Relaxed structures: P-3m1 ZrS2(0001) on P63mc ZnS(0001)A

4 cells of ZrS2(0001) on 4 of ZnS(0001)A, with [2-1-10] along [11-20]; the film is strained by +3.2% and +3.2% in the plane and −1.7% along its normal. The learned potential PET-MAD placed the film on the substrate, for up to three pairs of terminations. DFT then relaxed up to 6 Å on each side of the interface, with the rest of the substrate held and the rest of the film rigid, and the same atoms of each slab alone.

The interface (64 S, 32 Zn and 16 Zr atoms), relaxed in r2SCAN+rVV10:
112
Lattice="7.5918 0 0 -3.7959 6.5747 0 0 0 60.48" pbc="T T F"
S 3.794 2.159 7.718
S -1.864 5.505 7.721
S 1.863 5.505 7.721
Zn 3.795 0.009 8.597
Zn 2.279 3.515 8.653
Zn 5.309 3.516 8.652
Zn 3.794 6.139 8.653
S -0.002 0.02 10.917
S 3.795 0.003 10.943
S -1.886 3.282 10.916
S 1.881 3.282 10.916
Zn 1.915 1.089 11.701
Zn 5.675 1.089 11.701
Zn -0.002 4.406 11.701
Zn 3.793 4.386 11.713
S 1.898 1.096 14.033
S 5.694 1.096 14.033
S 0 4.383 14.033
S 3.796 4.383 14.033
Zn 0 0 14.813
Zn 3.796 0 14.813
Zn -1.898 3.287 14.813
Zn 1.898 3.287 14.813
S 0 0 17.136
S 3.796 0 17.136
S -1.898 3.287 17.136
S 1.898 3.287 17.136
Zn 0 2.192 17.915
Zn 3.796 2.192 17.915
Zn -1.898 5.479 17.915
Zn 1.898 5.479 17.915
S 0 2.192 20.246
S 3.796 2.192 20.246
S -1.898 5.479 20.246
S 1.898 5.479 20.246
Zn 0 0 21.025
Zn 3.796 0 21.025
Zn -1.898 3.287 21.025
Zn 1.898 3.287 21.025
S 0 0 23.349
S 3.796 0 23.349
S -1.898 3.287 23.349
S 1.898 3.287 23.349
Zn 1.898 1.096 24.128
Zn 5.694 1.096 24.128
Zn 0 4.383 24.128
Zn 3.796 4.383 24.128
S 3.796 4.365 26.434
S 1.896 1.105 26.466
S 5.688 1.092 26.459
S -0.004 4.398 26.469
Zn 1.899 3.305 27.245
Zn 5.687 3.288 27.231
Zn 3.793 6.549 27.192
Zn 3.79 0.013 27.276
S 3.791 6.483 29.504
S 3.787 0.046 29.613
S -1.896 3.283 29.55
S 1.926 3.336 29.573
Zn 0.045 2.123 30.104
Zn 3.802 2.232 30.438
Zn -1.878 5.478 30.379
Zn 1.866 5.518 30.426
S 0.626 1.593 32.435
S -0.394 3.461 32.499
S -1.841 5.743 32.749
S 1.964 5.734 32.744
S 3.86 2.454 32.756
Zr 1.714 3.42 34.007
Zr 3.859 0.27 34.297
Zr -2.024 3.745 34.412
Zr -3.681 6.561 34.366
S 5.833 1.397 35.458
S 1.935 1.335 35.564
S 3.478 4.441 35.648
S 0.036 4.668 35.608
S -0.035 2.405 38.574
S 3.761 2.405 38.574
S -1.933 5.693 38.574
S 1.863 5.693 38.574
Zr -0.035 0.214 39.963
Zr 3.761 0.214 39.963
Zr -1.933 3.502 39.963
Zr 1.863 3.502 39.963
S 1.863 1.31 41.352
S 5.659 1.31 41.352
S -0.035 4.597 41.352
S 3.761 4.597 41.352
S -0.035 2.405 44.329
S 3.761 2.405 44.329
S -1.933 5.693 44.329
S 1.863 5.693 44.329
Zr -0.035 0.214 45.718
Zr 3.761 0.214 45.718
Zr -1.933 3.502 45.718
Zr 1.863 3.502 45.718
S 1.863 1.31 47.107
S 5.659 1.31 47.107
S -0.035 4.597 47.107
S 3.761 4.597 47.107
S -0.039 2.398 50.052
S 3.757 2.398 50.052
S -1.937 5.686 50.052
S 1.859 5.686 50.052
Zr -0.041 0.2 51.438
Zr 3.755 0.2 51.438
Zr -1.938 3.487 51.438
Zr 1.857 3.487 51.438
S 1.864 1.303 52.821
S 5.66 1.303 52.821
S -0.034 4.59 52.821
S 3.762 4.59 52.821

The strained slab of P-3m1 ZrS2(0001) alone (32 S and 16 Zr atoms), relaxed in r2SCAN+rVV10:
48
Lattice="7.5918 0 0 -3.7959 6.5747 0 0 0 33.6" pbc="T T F"
S 0.045 0.163 6.825
S 3.841 0.163 6.825
S -1.853 3.45 6.825
S 1.943 3.45 6.825
Zr 1.945 1.257 8.209
Zr 5.741 1.257 8.209
Zr 0.047 4.544 8.209
Zr 3.843 4.544 8.209
S 0.046 2.353 9.593
S 3.842 2.353 9.593
S -1.852 5.641 9.593
S 1.944 5.641 9.593
S 0.05 0.159 12.528
S 3.846 0.159 12.528
S -1.847 3.446 12.528
S 1.948 3.446 12.528
Zr 1.948 1.255 13.917
Zr 5.744 1.255 13.917
Zr 0.051 4.542 13.917
Zr 3.846 4.542 13.917
S 0.051 2.351 15.306
S 3.846 2.351 15.306
S -1.847 5.638 15.306
S 1.948 5.638 15.306
S 0.05 0.159 18.283
S 3.846 0.159 18.283
S -1.847 3.446 18.283
S 1.948 3.446 18.283
Zr 1.948 1.255 19.672
Zr 5.744 1.255 19.672
Zr 0.051 4.542 19.672
Zr 3.846 4.542 19.672
S 0.051 2.351 21.061
S 3.846 2.351 21.061
S -1.847 5.638 21.061
S 1.948 5.638 21.061
S 0.047 0.152 24.006
S 3.843 0.152 24.006
S -1.851 3.439 24.006
S 1.945 3.439 24.006
Zr 1.943 1.24 25.391
Zr 5.739 1.24 25.391
Zr 0.045 4.528 25.391
Zr 3.841 4.528 25.391
S 0.051 2.344 26.775
S 3.847 2.344 26.775
S -1.847 5.631 26.775
S 1.949 5.631 26.775

The interface (64 S, 32 Zn and 16 Zr atoms), relaxed in r2SCAN+rVV10:
112
Lattice="7.5918 0 0 -3.7959 6.5747 0 0 0 60.48" pbc="T T F"
S -1.9 3.336 7.713
S -3.764 6.56 7.712
S -0.039 6.561 7.714
Zn -0.384 1.977 8.642
Zn 4.178 1.977 8.643
Zn -1.901 5.486 8.601
Zn 1.894 5.923 8.644
S 0.001 2.197 10.914
S 3.793 2.196 10.914
S 1.897 5.48 10.916
S -1.899 5.483 10.955
Zn -1.899 3.304 11.707
Zn 1.897 3.291 11.692
Zn -3.784 6.572 11.707
Zn -0.013 6.571 11.707
S 0 0 14.031
S 3.796 0 14.031
S -1.898 3.287 14.031
S 1.898 3.287 14.031
Zn 1.898 1.096 14.81
Zn 5.694 1.096 14.81
Zn 0 4.383 14.81
Zn 3.796 4.383 14.81
S 1.898 1.096 17.14
S 5.694 1.096 17.14
S 0 4.383 17.14
S 3.796 4.383 17.14
Zn 0 0 17.92
Zn 3.796 0 17.92
Zn -1.898 3.287 17.92
Zn 1.898 3.287 17.92
S 0 0 20.243
S 3.796 0 20.243
S -1.898 3.287 20.243
S 1.898 3.287 20.243
Zn 0 2.192 21.022
Zn 3.796 2.192 21.022
Zn -1.898 5.479 21.022
Zn 1.898 5.479 21.022
S 0 2.192 23.353
S 3.796 2.192 23.353
S -1.898 5.479 23.353
S 1.898 5.479 23.353
Zn 0 0 24.132
Zn 3.796 0 24.132
Zn -1.898 3.287 24.132
Zn 1.898 3.287 24.132
S 7.573 0 26.45
S 1.906 3.28 26.466
S 5.691 3.282 26.455
S 0.022 6.571 26.451
Zn 1.9 1.062 27.196
Zn -0.009 4.38 27.227
Zn 3.81 4.394 27.246
Zn 5.696 1.105 27.281
S 1.904 1.002 29.514
S 5.702 1.126 29.619
S 0.006 4.375 29.551
S 3.84 4.417 29.579
Zn 1.946 3.223 30.113
Zn -0.011 0.022 30.435
Zn -1.877 3.311 30.445
Zn 0.03 6.565 30.385
S 2.579 2.632 32.446
S 1.547 4.499 32.496
S 0.11 0.203 32.753
S 3.897 0.212 32.754
S -1.791 3.499 32.763
Zr 3.654 4.459 34.012
Zr 5.799 1.309 34.302
Zr 2.059 1.032 34.377
Zr -0.084 4.785 34.413
S 0.184 2.441 35.462
S 3.881 2.377 35.574
S 1.98 5.707 35.61
S -2.169 5.482 35.654
S 0.015 0.158 38.579
S 3.811 0.158 38.579
S -1.883 3.446 38.579
S 1.913 3.446 38.579
Zr 1.913 1.254 39.968
Zr 5.709 1.254 39.968
Zr 0.015 4.542 39.968
Zr 3.811 4.542 39.968
S 0.015 2.35 41.357
S 3.811 2.35 41.357
S -1.883 5.638 41.357
S 1.913 5.638 41.357
S 0.015 0.158 44.334
S 3.811 0.158 44.334
S -1.883 3.446 44.334
S 1.913 3.446 44.334
Zr 1.913 1.254 45.723
Zr 5.709 1.254 45.723
Zr 0.015 4.542 45.723
Zr 3.811 4.542 45.723
S 0.015 2.35 47.112
S 3.811 2.35 47.112
S -1.883 5.638 47.112
S 1.913 5.638 47.112
S 0.011 0.151 50.057
S 3.807 0.151 50.057
S -1.887 3.439 50.057
S 1.909 3.439 50.057
Zr 1.907 1.24 51.442
Zr 5.703 1.24 51.442
Zr 0.009 4.527 51.442
Zr 3.805 4.527 51.442
S 0.016 2.343 52.826
S 3.812 2.343 52.826
S -1.882 5.631 52.826
S 1.914 5.631 52.826
